Relaxed point defects in Si2Al15Ga16As31 (P1)

Each is one defect in a periodic cell, named by the atoms that it adds and removes. Nearby atoms may have rearranged, and its site needn't be the most stable one. Unless it was free, the lattice is the bulk crystal's, which may come from another functional.

One interstitial Al atom (Al16As31Ga16Si2, charge +3), relaxed in r2SCAN:
65
Lattice="11.3299 -0.0022 -0.0022 -0.0022 11.3355 0.0001 -0.0022 0.0001 11.3408" pbc="T T T"
Si 11.248 0.04 0.035
Ga 8.505 2.837 0.039
Ga 2.752 2.898 0.012
Al 5.65 5.655 0.003
Al 11.325 5.657 0.004
Ga 2.838 8.374 0.032
Al 2.85 0.059 0.075
Si 1.309 1.408 1.409
As 7.08 1.44 1.44
As 4.23 4.24 1.415
As 9.913 4.261 1.423
As 1.389 7.064 1.448
As 7.095 7.079 1.391
As 4.274 9.903 1.435
As 9.908 9.939 1.385
Ga 8.503 0.038 2.837
Al 5.642 2.844 2.842
Ga 2.838 5.66 2.84
Ga 8.487 5.664 2.839
Al 11.324 8.505 2.837
Ga 2.752 0.016 2.908
Al 11.281 2.892 2.899
Al 5.751 8.432 2.892
As 4.232 1.421 4.248
As 7.072 4.245 4.243
As 4.25 7.08 4.247
As 9.9 7.089 4.241
As 7.103 9.929 4.243
As 9.909 1.419 4.27
As 1.429 4.263 4.263
As 1.395 9.892 4.271
Ga 5.652 11.331 5.649
Ga -0.001 0.001 5.661
Al 2.83 2.839 5.669
Al 8.487 2.845 5.667
Ga 5.675 5.663 5.66
Ga 11.309 5.661 5.659
Al 2.84 8.496 5.658
Al 8.494 8.493 5.667
As 1.395 1.435 7.065
As 7.105 1.378 7.071
As 4.251 4.248 7.083
As 9.901 4.243 7.094
As 1.449 7.061 7.063
As 7.085 7.074 7.076
As 4.246 9.904 7.079
As 9.919 9.921 7.076
Al 2.833 0.036 8.409
Ga 5.787 2.906 8.403
Ga 11.254 8.386 8.389
Ga 0.003 2.836 8.497
Al 2.834 5.652 8.501
Al 8.495 5.667 8.498
Ga 5.664 8.483 8.471
Al 8.502 11.3 8.506
As 4.27 1.426 9.915
As 9.913 1.397 9.94
As 7.101 4.247 9.942
As 1.39 4.269 9.899
As 4.256 7.073 9.892
As 9.921 7.07 9.925
As 7.083 9.883 9.888
As 1.354 9.976 9.976
Ga 8.498 8.493 11.301
Al 5.79 11.325 11.333

One interstitial Al atom (Al16As31Ga16Si2, charge -1), relaxed in r2SCAN:
65
Lattice="11.3299 -0.0022 -0.0022 -0.0022 11.3355 0.0001 -0.0022 0.0001 11.3408" pbc="T T T"
Ga 2.773 2.744 0.014
Ga 8.469 2.792 0.021
Al 0.103 5.694 0.035
Ga 2.871 8.49 0.007
Si 0.037 11.301 0.117
Si 1.399 1.352 1.397
As 7.057 1.368 1.428
As 4.252 4.192 1.372
As 9.942 4.235 1.401
As 7.091 7.076 1.365
As 4.304 9.891 1.392
As 9.948 9.885 1.399
As 1.478 7.091 1.453
Ga 2.817 11.332 2.721
Al -0.002 2.77 2.798
Al 5.638 2.811 2.821
Ga 2.891 5.618 2.819
Ga 8.495 5.642 2.779
Al 0.035 8.485 2.821
Al 5.686 8.468 2.814
Ga 8.489 11.308 2.836
As 4.194 1.398 4.199
As 9.931 1.365 4.247
As 1.416 4.233 4.199
As 7.097 4.201 4.2
As 4.287 7.046 4.245
As 9.902 7.1 4.177
As 1.503 9.846 4.181
As 7.052 9.898 4.258
Al 2.806 2.824 5.633
Ga 5.71 5.628 5.646
Ga 0.036 5.728 5.564
Al 8.482 8.463 5.647
Ga 0.101 11.231 5.58
Ga 5.548 11.327 5.646
Al 8.461 2.749 5.652
Al 2.86 8.458 5.656
As 9.889 4.334 6.895
As 6.977 1.381 7.026
As 4.234 4.246 7.038
As 9.947 9.863 7.017
As 1.432 1.388 7.053
As 7.097 7.05 7.09
As 1.425 7.086 7.065
As 4.198 9.888 7.106
Al 10.437 1.931 7.547
Al 8.563 0.065 8.341
Al 2.79 0 8.526
Ga 5.59 2.788 8.464
Al 8.512 5.605 8.517
Al 2.851 5.679 8.474
Ga 5.681 8.504 8.486
Ga 11.315 8.491 8.487
Ga 10.435 3.871 9.55
As 7.143 9.95 9.82
As 4.239 1.379 9.92
As 7.031 4.185 9.889
As 1.537 4.298 9.948
As 4.265 7.087 9.885
As 9.953 7.062 9.915
As 9.957 1.246 10.031
As 1.364 9.922 9.982
Al 5.645 5.637 11.315
Ga 8.498 8.505 11.266
Al 5.693 11.291 11.291

One interstitial Al atom (Al16As31Ga16Si2, charge -3), loosely relaxed in r2SCAN:
65
Lattice="11.3299 -0.0022 -0.0022 -0.0022 11.3355 0.0001 -0.0022 0.0001 11.3408" pbc="T T T"
Ga 2.752 2.729 0.009
Ga 2.842 8.483 0.013
Si 11.319 11.231 0.193
Si 1.385 1.334 1.399
As 7.093 1.362 1.367
As 4.253 4.18 1.37
As 9.934 4.237 1.434
As 1.432 7.044 1.413
As 7.08 7.062 1.369
As 4.276 9.893 1.406
As 9.937 9.77 1.475
Al 0.002 2.775 2.796
Al 5.663 2.79 2.791
Ga 2.873 5.612 2.802
Ga 8.484 5.626 2.797
Al 5.674 8.471 2.817
Ga 2.78 11.33 2.76
Ga 8.497 11.291 2.792
Al 0.063 8.461 2.855
As 9.882 7.121 4.148
As 4.223 1.385 4.188
As 9.879 1.383 4.182
As 1.429 4.223 4.208
As 7.071 4.193 4.208
As 4.26 7.056 4.241
As 1.433 9.9 4.252
As 7.063 9.895 4.253
Ga 0.028 5.769 5.525
Al 2.837 2.822 5.63
Ga 11.297 0.011 5.662
Al 8.5 2.752 5.662
Ga 5.694 5.643 5.655
Al 8.474 8.444 5.655
Al 2.837 8.489 5.66
Ga 5.577 11.328 5.662
As 9.903 4.373 6.809
As 7.002 1.404 7.044
As 4.229 4.257 7.045
As 9.898 9.847 7.036
As 1.482 1.405 7.057
As 7.125 7.008 7.1
As 1.417 7.099 7.075
As 4.212 9.88 7.115
Al 10.51 2.034 7.603
Al 8.613 0.121 8.36
Al 2.799 0.009 8.539
Ga 5.603 2.814 8.479
Al 2.833 5.676 8.484
Ga 5.706 8.492 8.488
Ga 11.314 8.534 8.503
Al 8.603 5.572 8.551
Ga 10.443 3.787 9.394
As 7.135 9.97 9.826
As 4.245 1.39 9.922
As 7.058 4.183 9.897
As 1.52 4.261 9.915
As 4.259 7.09 9.891
As 9.94 7.13 9.913
As 10.071 1.204 10.012
As 1.372 9.941 9.996
Ga 8.579 2.785 11.294
Al 0.016 5.631 11.291
Al 5.642 5.624 11.306
Ga 8.485 8.521 11.277
Al 5.677 11.295 11.292

One interstitial Al atom (Al16As31Ga16Si2, charge -2, atomic moments summing to 0.4 μB), loosely relaxed in r2SCAN:
65
Lattice="11.3299 -0.0022 -0.0022 -0.0022 11.3355 0.0001 -0.0022 0.0001 11.3408" pbc="T T T"
Ga 2.76 2.741 0.014
Ga 2.853 8.489 0.007
Si 0.011 11.256 0.167
Si 1.391 1.341 1.398
As 7.072 1.364 1.394
As 4.256 4.188 1.374
As 9.934 4.239 1.428
As 1.452 7.056 1.42
As 7.086 7.071 1.368
As 9.935 9.825 1.449
As 4.29 9.892 1.396
Ga 2.801 11.331 2.742
Al -0.002 2.77 2.798
Al 5.657 2.803 2.81
Ga 2.88 5.615 2.809
Ga 8.489 5.636 2.797
Al 0.047 8.46 2.827
Al 5.68 8.469 2.814
Ga 8.49 11.305 2.819
As 4.211 1.391 4.192
As 9.908 1.369 4.221
As 1.421 4.227 4.204
As 7.091 4.196 4.214
As 4.276 7.048 4.244
As 9.888 7.117 4.166
As 1.474 9.854 4.202
As 7.059 9.893 4.257
Ga 0.027 5.747 5.536
Al 2.816 2.817 5.631
Ga 0.038 11.262 5.597
Al 8.492 2.741 5.672
Ga 5.702 5.629 5.656
Al 2.849 8.467 5.658
Al 8.479 8.454 5.66
Ga 5.563 11.324 5.651
As 9.892 4.369 6.839
As 1.438 1.377 7.033
As 6.982 1.389 7.034
As 4.222 4.248 7.048
As 9.925 9.864 7.024
As 7.109 7.023 7.1
As 1.418 7.085 7.066
As 4.207 9.88 7.109
Al 10.482 2.019 7.614
Al 8.609 0.121 8.346
Al 2.786 0.003 8.523
Ga 5.598 2.801 8.469
Al 8.572 5.586 8.544
Al 2.842 5.682 8.484
Ga 5.704 8.504 8.49
Ga 11.315 8.511 8.488
Ga 10.452 3.818 9.45
As 7.148 9.976 9.822
As 4.23 1.392 9.911
As 7.045 4.187 9.894
As 1.531 4.282 9.932
As 4.267 7.096 9.888
As 9.944 7.112 9.914
As 1.364 9.932 9.985
As 10.018 1.224 10.051
Ga 8.525 2.799 11.335
Al 5.646 5.632 11.31
Al 0.04 5.653 11.32
Ga 8.492 8.521 11.271
Al 5.679 11.299 11.281

One interstitial Si atom (Al15As31Ga16Si3, charge +4), loosely relaxed in r2SCAN:
65
Lattice="11.3299 -0.0022 -0.0022 -0.0022 11.3355 0.0001 -0.0022 0.0001 11.3408" pbc="T T T"
Si 11.199 0.046 0.029
Ga 8.502 2.829 0.046
Ga 2.734 2.954 -0.002
Al 11.318 5.655 0.009
Si 2.882 0.096 0.099
Ga 2.86 8.329 0.064
Si 1.323 1.372 1.356
As 7.067 1.436 1.441
As 4.228 4.245 1.422
As 9.926 4.241 1.426
As 7.098 7.068 1.379
As 4.249 9.903 1.439
As 9.887 9.934 1.383
As 1.378 7.052 1.458
Ga 8.499 0.039 2.834
Al 5.64 2.843 2.837
Ga 2.842 5.667 2.844
Ga 8.487 5.655 2.843
Al 11.306 8.5 2.828
Al 11.308 2.907 2.929
Al 5.798 8.417 2.919
Ga 2.75 11.331 2.949
As 4.229 1.431 4.244
As 7.067 4.241 4.237
As 4.256 7.088 4.245
As 9.897 7.083 4.239
As 9.919 1.414 4.258
As 1.449 4.275 4.279
As 1.371 9.88 4.272
As 7.12 9.939 4.261
Al 2.839 8.499 5.649
Ga 5.636 11.327 5.643
Ga 11.326 0 5.66
Al 2.832 2.836 5.679
Al 8.487 2.848 5.655
Ga 5.678 5.662 5.657
Ga 11.294 5.658 5.658
Al 8.504 8.485 5.675
As 1.384 1.441 7.058
As 7.105 1.364 7.055
As 4.258 4.241 7.089
As 9.896 4.24 7.089
As 1.46 7.055 7.052
As 7.088 7.07 7.073
As 4.239 9.903 7.075
As 9.929 9.926 7.089
Al 2.831 0.052 8.389
Ga 5.852 2.946 8.377
Ga 11.242 8.349 8.356
Ga 11.317 2.829 8.489
Al 2.834 5.646 8.495
Al 8.505 5.674 8.491
Ga 5.66 8.476 8.454
Al 8.487 11.292 8.506
As 4.235 1.427 9.933
As 9.886 1.4 9.927
As 1.365 4.283 9.88
As 4.257 7.068 9.878
As 9.929 7.08 9.93
As 7.063 9.872 9.879
As 7.122 4.261 9.954
As 1.426 10.05 10.061
Al 5.64 5.654 11.337
Ga 8.488 8.496 11.294
Al 5.789 11.314 11.335

One interstitial Si atom (Al15As31Ga16Si3, charge -2), loosely relaxed in r2SCAN:
65
Lattice="11.3299 -0.0022 -0.0022 -0.0022 11.3355 0.0001 -0.0022 0.0001 11.3408" pbc="T T T"
Al 0.01 5.629 -0.001
Al 5.71 5.644 0.016
Ga 2.911 2.862 0.135
Ga 8.384 2.896 0.059
Ga 3.078 8.259 0.137
Ga 8.397 8.42 0.069
Si 1.555 1.383 1.396
As 9.908 4.228 1.424
As 9.819 9.906 1.387
As 7.024 1.427 1.453
As 4.32 4.328 1.482
As 1.436 7.03 1.451
As 7.023 7.043 1.5
As 4.33 9.87 1.472
Al 0.035 2.747 2.742
Ga 8.473 0.029 2.841
Al 0.029 8.533 2.791
Ga 2.823 11.322 2.787
Al 5.65 2.852 2.893
Ga 2.838 5.66 2.919
Ga 8.512 5.652 2.852
Al 5.667 8.485 2.931
As 4.221 1.4 4.238
As 9.908 1.438 4.232
As 1.389 4.219 4.245
As 9.943 7.099 4.225
As 7.099 4.254 4.288
As 1.44 9.894 4.251
As 7.103 9.918 4.273
As 4.204 7.119 4.355
Ga 5.614 11.332 5.629
Ga 11.323 11.33 5.613
Al 2.808 2.822 5.656
Al 8.522 2.846 5.694
Ga 0.053 5.714 5.719
Ga 5.655 5.668 5.695
Al 8.524 8.497 5.665
Al 2.762 8.509 5.809
As 6.995 1.45 7
As 1.396 1.4 7.056
As 9.949 4.249 7.113
As 4.201 4.262 7.091
As 7.088 7.099 7.09
As 4.202 10.018 7.123
As 9.871 9.977 7.057
As 1.272 7.211 7.257
Al 8.323 -0.002 8.396
Ga 5.676 2.876 8.498
Al 2.739 5.679 8.493
Al 8.525 5.687 8.501
Ga 5.601 8.514 8.487
Al 2.789 0.144 8.649
Ga 0.006 2.728 8.586
Ga 11.061 8.918 8.956
As 9.536 1.523 9.798
As 7.09 4.301 9.909
As 4.327 6.942 9.883
As 1.917 9.599 9.92
As 7.046 9.878 9.924
As 4.336 1.506 9.963
As 1.436 4.196 9.961
As 9.866 7.058 10.003
Si 10.467 10.818 10.605
Si 1.186 0.408 10.675
Al 5.658 11.322 11.333

One interstitial Si atom (Al15As31Ga16Si3, charge -4), relaxed in r2SCAN:
65
Lattice="11.3299 -0.0022 -0.0022 -0.0022 11.3355 0.0001 -0.0022 0.0001 11.3408" pbc="T T T"
Si 0.679 10.776 0.567
As 7.107 1.42 1.346
As 1.492 7.045 1.33
Si 1.51 1.4 1.406
As 4.206 4.155 1.364
As 9.923 4.238 1.388
As 4.294 9.886 1.43
As 6.874 6.88 1.471
As 9.311 9.363 1.742
Al 0.308 8.971 2.307
Ga 2.882 0.087 2.833
Al 0.018 2.753 2.758
Al 5.703 2.828 2.787
Ga 2.818 5.601 2.81
Ga 8.575 5.721 2.843
Al 5.651 8.48 2.871
Ga 8.358 11.275 2.87
As 10.073 7.244 4.054
As 9.905 1.354 4.204
As 1.364 4.225 4.22
As 7.12 4.245 4.204
As 4.196 7.068 4.245
As 1.493 9.925 4.239
As 4.338 1.44 4.265
As 7.017 9.874 4.361
Al 2.833 2.844 5.608
Al 8.508 2.804 5.622
Ga 5.666 5.651 5.615
Ga 0.006 5.822 5.606
Al 8.589 8.442 5.609
Al 2.718 8.403 5.712
Ga 0.023 11.294 5.658
Ga 5.631 11.326 5.707
As 9.945 4.297 6.931
As 1.436 1.432 7.047
As 4.231 4.261 7.05
As 7.107 7.07 7.016
As 4.182 9.88 7.026
As 7.071 1.417 7.054
As 9.875 9.947 7.087
As 1.246 7.213 7.197
Ga 5.675 2.85 8.445
Ga 11.32 2.941 8.406
Al 8.521 5.637 8.411
Al 2.753 5.737 8.359
Ga 5.646 8.498 8.427
Al 2.887 0.037 8.46
Al 8.492 0.056 8.505
Ga 10.733 9.251 9.324
As 9.957 1.481 9.788
As 1.459 4.287 9.843
As 4.332 6.948 9.793
As 4.295 1.433 9.875
As 7.108 4.245 9.857
As 9.839 7.02 9.935
As 7.048 9.897 9.861
As 1.709 9.9 9.956
Si 9.852 10.75 11.094
Ga 8.555 2.822 11.232
Ga 2.754 2.755 11.289
Al 5.597 5.518 11.29
Al 0.012 5.641 11.298
Ga 8.173 8.211 11.288
Ga 3.033 8.359 11.269
Al 5.664 11.303 11.314

One interstitial Si atom (Al15As31Ga16Si3, charge +1, atomic moments summing to 0.4 μB), loosely relaxed in r2SCAN:
65
Lattice="11.3299 -0.0022 -0.0022 -0.0022 11.3355 0.0001 -0.0022 0.0001 11.3408" pbc="T T T"
Al 5.653 0.004 0.005
Ga 8.511 2.839 0.027
Al 11.31 5.67 0.005
Ga 2.827 8.505 0.014
Si 1.298 1.346 1.358
As 7.081 1.412 1.407
As 4.263 4.345 1.367
As 9.913 4.259 1.429
As 1.393 7.102 1.408
As 7.106 7.122 1.436
As 4.267 9.897 1.412
As 9.927 9.948 1.372
Si 2.976 2.534 2.515
Ga 8.506 0.035 2.84
Al 5.674 2.811 2.818
Al 11.326 2.824 2.829
Ga 8.496 5.668 2.839
Al 11.325 8.502 2.836
Ga 2.774 11.237 2.781
Ga 2.821 5.74 2.854
Al 5.67 8.51 2.853
As 7.07 4.245 4.243
As 7.1 9.923 4.249
As 4.28 1.345 4.336
As 9.909 1.429 4.271
As 1.384 4.296 4.282
As 4.259 7.109 4.278
As 9.895 7.101 4.25
As 1.395 9.887 4.279
Ga 11.317 -0.003 5.667
Al 2.825 2.847 5.688
Al 8.494 2.846 5.672
Ga 5.668 5.665 5.67
Ga 11.316 5.717 5.704
Al 2.828 8.503 5.691
Al 8.488 8.5 5.674
Ga 5.738 11.275 5.789
As 1.408 1.412 7.08
As 7.124 1.429 7.126
As 4.251 4.259 7.094
As 9.901 4.255 7.096
As 1.42 7.117 7.117
As 7.078 7.08 7.087
As 4.233 9.906 7.128
As 9.902 9.918 7.085
Al 2.822 0.03 8.512
Ga 0.006 2.836 8.488
Ga 5.673 2.844 8.497
Al 2.825 5.676 8.497
Al 8.491 5.668 8.506
Ga 5.663 8.491 8.507
Ga 11.295 8.501 8.501
Al 8.494 11.303 8.521
As 4.272 1.417 9.901
As 9.932 1.379 9.941
As 7.092 4.245 9.928
As 1.387 4.28 9.898
As 4.233 7.097 9.912
As 9.906 7.08 9.918
As 1.368 9.941 9.941
As 7.059 9.918 9.931
Ga 2.771 2.779 11.235
Al 5.732 5.768 11.291
Ga 8.495 8.506 11.312
Si 11.292 11.309 11.309

One interstitial Si atom (Al15As31Ga16Si3, charge +3, atomic moments summing to 0.5 μB), relaxed in r2SCAN:
65
Lattice="11.3299 -0.0022 -0.0022 -0.0022 11.3355 0.0001 -0.0022 0.0001 11.3408" pbc="T T T"
Si 11.23 0.026 0.016
Ga 8.503 2.833 0.034
Ga 2.76 2.936 0.004
Al 5.656 5.66 0.002
Al 11.317 5.658 0
Ga 2.84 8.362 0.033
Si 2.855 0.094 0.084
Si 1.327 1.381 1.377
As 7.08 1.436 1.438
As 4.24 4.25 1.423
As 9.919 4.249 1.417
As 1.386 7.055 1.446
As 7.095 7.081 1.392
As 4.256 9.907 1.44
As 9.903 9.933 1.382
Ga 8.502 0.032 2.835
Al 5.649 2.842 2.842
Ga 2.839 5.664 2.843
Ga 8.49 5.659 2.835
Al 11.32 8.498 2.832
Ga 2.763 0.006 2.937
Al 11.3 2.886 2.894
Al 5.755 8.432 2.907
As 7.077 4.244 4.242
As 9.9 7.081 4.24
As 7.107 9.93 4.249
As 4.241 1.427 4.256
As 9.917 1.413 4.26
As 1.439 4.26 4.264
As 4.248 7.083 4.252
As 1.385 9.884 4.275
Al 2.833 2.839 5.676
Al 8.491 2.841 5.662
Ga 5.675 5.663 5.657
Ga 11.315 5.663 5.661
Al 2.833 8.493 5.664
Al 8.496 8.488 5.666
Ga 5.656 11.331 5.656
Ga 11.323 11.331 5.663
As 1.397 1.429 7.065
As 7.1 1.385 7.073
As 9.903 4.242 7.086
As 4.253 4.252 7.083
As 1.434 7.075 7.075
As 7.084 7.071 7.073
As 4.247 9.902 7.078
As 9.911 9.92 7.075
Al 2.833 0.03 8.415
Ga 5.791 2.927 8.412
Ga 11.251 8.415 8.418
Ga -0.002 2.831 8.491
Al 2.829 5.659 8.492
Al 8.498 5.668 8.491
Ga 5.664 8.479 8.47
Al 8.49 11.299 8.499
As 4.264 1.438 9.919
As 9.903 1.393 9.93
As 1.38 4.277 9.888
As 7.111 4.257 9.943
As 4.259 7.065 9.888
As 9.915 7.069 9.921
As 7.075 9.882 9.889
As 1.37 9.975 9.988
Ga 8.494 8.491 11.299
Al 5.776 11.321 11.336

One interstitial Si atom (Al15As31Ga16Si3, charge -1, atomic moments summing to 0.4 μB), loosely relaxed in r2SCAN:
65
Lattice="11.3299 -0.0022 -0.0022 -0.0022 11.3355 0.0001 -0.0022 0.0001 11.3408" pbc="T T T"
Al 5.693 5.633 0.002
Al 0.011 5.654 0.007
Al 5.653 11.327 -0.002
Ga 2.893 2.854 0.072
Ga 8.396 2.903 0.067
Ga 3.076 8.305 0.111
Ga 8.358 8.397 0.069
As 9.911 4.248 1.425
As 4.29 4.312 1.448
As 1.436 7.065 1.441
As 9.738 9.895 1.418
Si 1.6 1.449 1.472
As 7.014 1.44 1.453
As 7.006 7.01 1.499
As 4.326 9.884 1.479
Al 0.007 2.775 2.773
Al 0.012 8.552 2.786
Ga 2.854 11.334 2.832
Ga 8.442 0.043 2.862
Al 5.627 2.861 2.885
Ga 2.829 5.65 2.899
Ga 8.514 5.656 2.863
Al 5.672 8.481 2.917
As 9.905 1.434 4.246
As 9.955 7.101 4.228
As 1.434 9.906 4.245
As 4.235 1.409 4.28
As 1.381 4.222 4.263
As 7.09 4.252 4.277
As 4.209 7.101 4.318
As 7.11 9.905 4.276
Ga 5.671 0.004 5.619
Ga -0.001 11.332 5.635
Al 2.806 2.827 5.69
Al 8.517 2.851 5.685
Ga 0.065 5.729 5.725
Ga 5.65 5.661 5.684
Al 8.538 8.493 5.668
Al 2.744 8.461 5.751
As 7.018 1.455 7.016
As 4.276 9.914 7.013
As 1.406 1.378 7.113
As 9.956 4.249 7.101
As 4.202 4.274 7.103
As 7.102 7.081 7.073
As 9.874 9.984 7.064
As 1.263 7.233 7.259
Al 8.342 0.002 8.416
Al 2.98 0.048 8.459
Ga 5.671 2.875 8.488
Al 2.734 5.7 8.477
Al 8.534 5.682 8.497
Ga 5.648 8.492 8.475
Ga 0.005 2.792 8.565
Ga 11.062 8.932 8.941
As 9.577 1.539 9.808
As 4.307 1.475 9.926
As 7.095 4.29 9.902
As 4.316 6.967 9.869
As 1.938 9.714 9.867
As 7.043 9.884 9.929
As 1.434 4.223 9.957
As 9.865 7.072 10.003
Si 10.338 10.794 10.638
Si 1.079 0.222 10.98

One interstitial Si atom (Al15As31Ga16Si3, charge -3, atomic moments summing to 0.5 μB), loosely relaxed in r2SCAN:
65
Lattice="11.3299 -0.0022 -0.0022 -0.0022 11.3355 0.0001 -0.0022 0.0001 11.3408" pbc="T T T"
Si 0.86 10.726 0.544
As 1.467 7.045 1.33
Si 1.514 1.408 1.409
As 7.022 1.436 1.392
As 4.194 4.187 1.383
As 9.908 4.222 1.4
As 4.3 9.887 1.45
As 6.877 6.901 1.496
As 9.358 9.668 1.495
Al 0.24 8.945 2.322
Ga 2.885 0.101 2.838
Al 0.008 2.752 2.767
Al 5.659 2.872 2.824
Ga 2.789 5.612 2.819
Ga 8.563 5.706 2.843
Ga 8.332 0.01 2.884
Al 5.622 8.474 2.895
As 10.062 7.244 4.033
As 9.884 1.382 4.211
As 1.37 4.219 4.241
As 7.115 4.257 4.231
As 1.464 9.949 4.214
As 4.32 1.449 4.282
As 4.163 7.057 4.277
As 7.037 9.876 4.318
Al 2.815 2.831 5.645
Al 8.495 2.812 5.645
Ga 5.659 5.657 5.637
Ga 11.319 5.801 5.61
Al 8.589 8.455 5.587
Ga -0.001 11.306 5.631
Al 2.702 8.45 5.707
Ga 5.645 11.327 5.671
As 7.042 1.424 7.047
As 9.928 4.271 6.99
As 7.13 7.068 7.013
As 4.218 9.886 7.005
As 1.414 1.399 7.07
As 4.213 4.268 7.06
As 9.858 9.961 7.058
As 1.239 7.221 7.215
Al 2.933 0.036 8.443
Al 2.744 5.721 8.408
Ga 5.65 8.484 8.41
Al 8.427 0.015 8.467
Ga 5.665 2.862 8.463
Ga 11.323 2.876 8.458
Al 8.514 5.64 8.451
Ga 10.919 9.07 9.107
As 9.813 1.464 9.819
As 4.361 6.931 9.802
As 4.293 1.446 9.882
As 7.106 4.233 9.886
As 1.436 4.256 9.875
As 1.832 9.835 9.92
As 7.017 9.88 9.863
As 9.816 7.035 9.975
Si 10.163 10.703 10.859
Ga 2.773 2.762 11.313
Ga 8.48 2.823 11.323
Al 5.616 5.52 11.312
Al 11.322 5.627 11.309
Ga 8.15 8.242 11.32
Ga 3.083 8.314 11.311
Al 5.64 11.301 11.314

One interstitial As atom (Al15As32Ga16Si2, charge +1), loosely relaxed in r2SCAN:
65
Lattice="11.3299 -0.0022 -0.0022 -0.0022 11.3355 0.0001 -0.0022 0.0001 11.3408" pbc="T T T"
Al 5.68 0.123 0.024
As 3.059 10.661 0.629
Si 1.454 1.267 1.2
As 4.232 4.234 1.347
As 9.924 9.952 1.322
As 7.139 1.524 1.378
As 10.002 4.202 1.409
As 7.143 7.031 1.381
As 1.33 7.011 1.455
As 4.931 10.391 2.16
Ga 8.502 0.045 2.786
Al 0.071 2.689 2.793
Al 5.672 2.886 2.797
Ga 2.836 5.6 2.805
Ga 8.553 5.611 2.814
Al 11.302 8.515 2.804
Al 5.765 8.298 2.922
Ga 2.788 0.053 3.111
As 9.915 1.406 4.239
As 1.408 4.201 4.209
As 7.088 4.261 4.241
As 4.205 7.028 4.25
As 9.892 7.095 4.231
As 7.126 9.921 4.233
As 4.26 1.564 4.334
As 1.361 9.87 4.303
Al 8.502 2.836 5.641
Ga 11.327 5.644 5.606
Ga 5.678 0.019 5.657
Ga 11.287 -0.001 5.682
Al 2.808 2.924 5.737
Ga 5.664 5.667 5.661
Al 2.83 8.481 5.671
Al 8.469 8.488 5.661
As 1.395 7.067 7.049
As 9.812 9.938 7.047
As 1.402 1.428 7.065
As 7.091 1.443 7.066
As 4.245 4.331 7.114
As 9.899 4.259 7.058
As 7.042 7.106 7.086
As 4.226 9.93 7.059
Ga 11.167 8.435 8.348
Ga 5.682 2.895 8.446
Al 2.826 0.034 8.479
Ga 0.006 2.851 8.469
Al 2.812 5.727 8.526
Al 8.468 5.672 8.466
Ga 5.623 8.535 8.504
Al 8.425 11.329 8.508
As 1.192 9.923 9.709
As 4.305 1.468 9.825
As 9.896 1.413 9.892
As 1.415 4.265 9.887
As 7.082 4.276 9.896
As 9.886 7.055 9.888
As 4.189 7.177 9.973
As 7.011 9.943 9.956
Ga 2.461 8.417 11.238
Si 11.269 11.322 11.224
Ga 2.816 2.797 11.259
Ga 8.535 2.908 11.334
Al 11.307 5.635 11.301
Al 5.642 5.686 11.319
Ga 8.479 8.5 11.273

One interstitial As atom (Al15As32Ga16Si2, charge +3), loosely relaxed in r2SCAN:
65
Lattice="11.3299 -0.0022 -0.0022 -0.0022 11.3355 0.0001 -0.0022 0.0001 11.3408" pbc="T T T"
Ga 8.5 2.83 0.022
Ga 2.836 8.5 0.013
Si 1.296 1.33 1.308
As 7.085 1.412 1.414
As 4.29 4.296 1.379
As 9.9 4.274 1.399
As 1.408 7.097 1.404
As 7.107 7.112 1.42
As 4.28 9.901 1.394
As 9.922 9.93 1.373
As 2.67 2.629 2.674
Ga 8.503 0.023 2.828
Al 11.208 2.841 2.843
Al 5.747 2.853 2.849
Ga 8.491 5.67 2.832
Ga 2.853 5.766 2.836
Al 0.015 8.505 2.828
Al 5.676 8.499 2.837
Ga 2.81 11.194 2.813
As 9.898 7.103 4.227
As 7.104 9.911 4.226
As 4.289 1.384 4.31
As 9.897 1.4 4.278
As 1.39 4.306 4.299
As 7.099 4.273 4.27
As 4.273 7.107 4.274
As 1.389 9.895 4.28
Al 8.494 2.842 5.672
Ga 5.679 5.678 5.678
Al 2.839 8.504 5.674
Al 8.492 8.499 5.674
Ga 11.323 11.33 5.676
Al 2.843 2.852 5.76
Ga 11.24 5.759 5.759
Ga 5.77 11.25 5.775
As 1.41 1.405 7.089
As 7.115 1.428 7.114
As 9.901 4.23 7.111
As 4.273 4.274 7.108
As 1.434 7.109 7.107
As 7.087 7.085 7.088
As 4.236 9.912 7.11
As 9.908 9.917 7.078
Al 2.83 0.025 8.509
Ga 0.025 2.828 8.502
Ga 5.675 2.838 8.5
Al 2.838 5.675 8.505
Al 8.489 5.67 8.507
Ga 5.669 8.491 8.5
Ga 11.289 8.497 8.495
Al 8.493 11.293 8.508
As 4.281 1.401 9.903
As 9.927 1.383 9.938
As 7.097 4.228 9.92
As 1.388 4.286 9.9
As 4.239 7.098 9.915
As 9.914 7.076 9.912
As 1.383 9.938 9.944
As 7.063 9.915 9.919
Ga 2.814 2.823 11.203
Al 5.678 0.002 11.338
Al 5.743 5.75 11.276
Al 11.32 5.68 11.337
Ga 8.491 8.496 11.286
Si 11.243 11.263 11.271
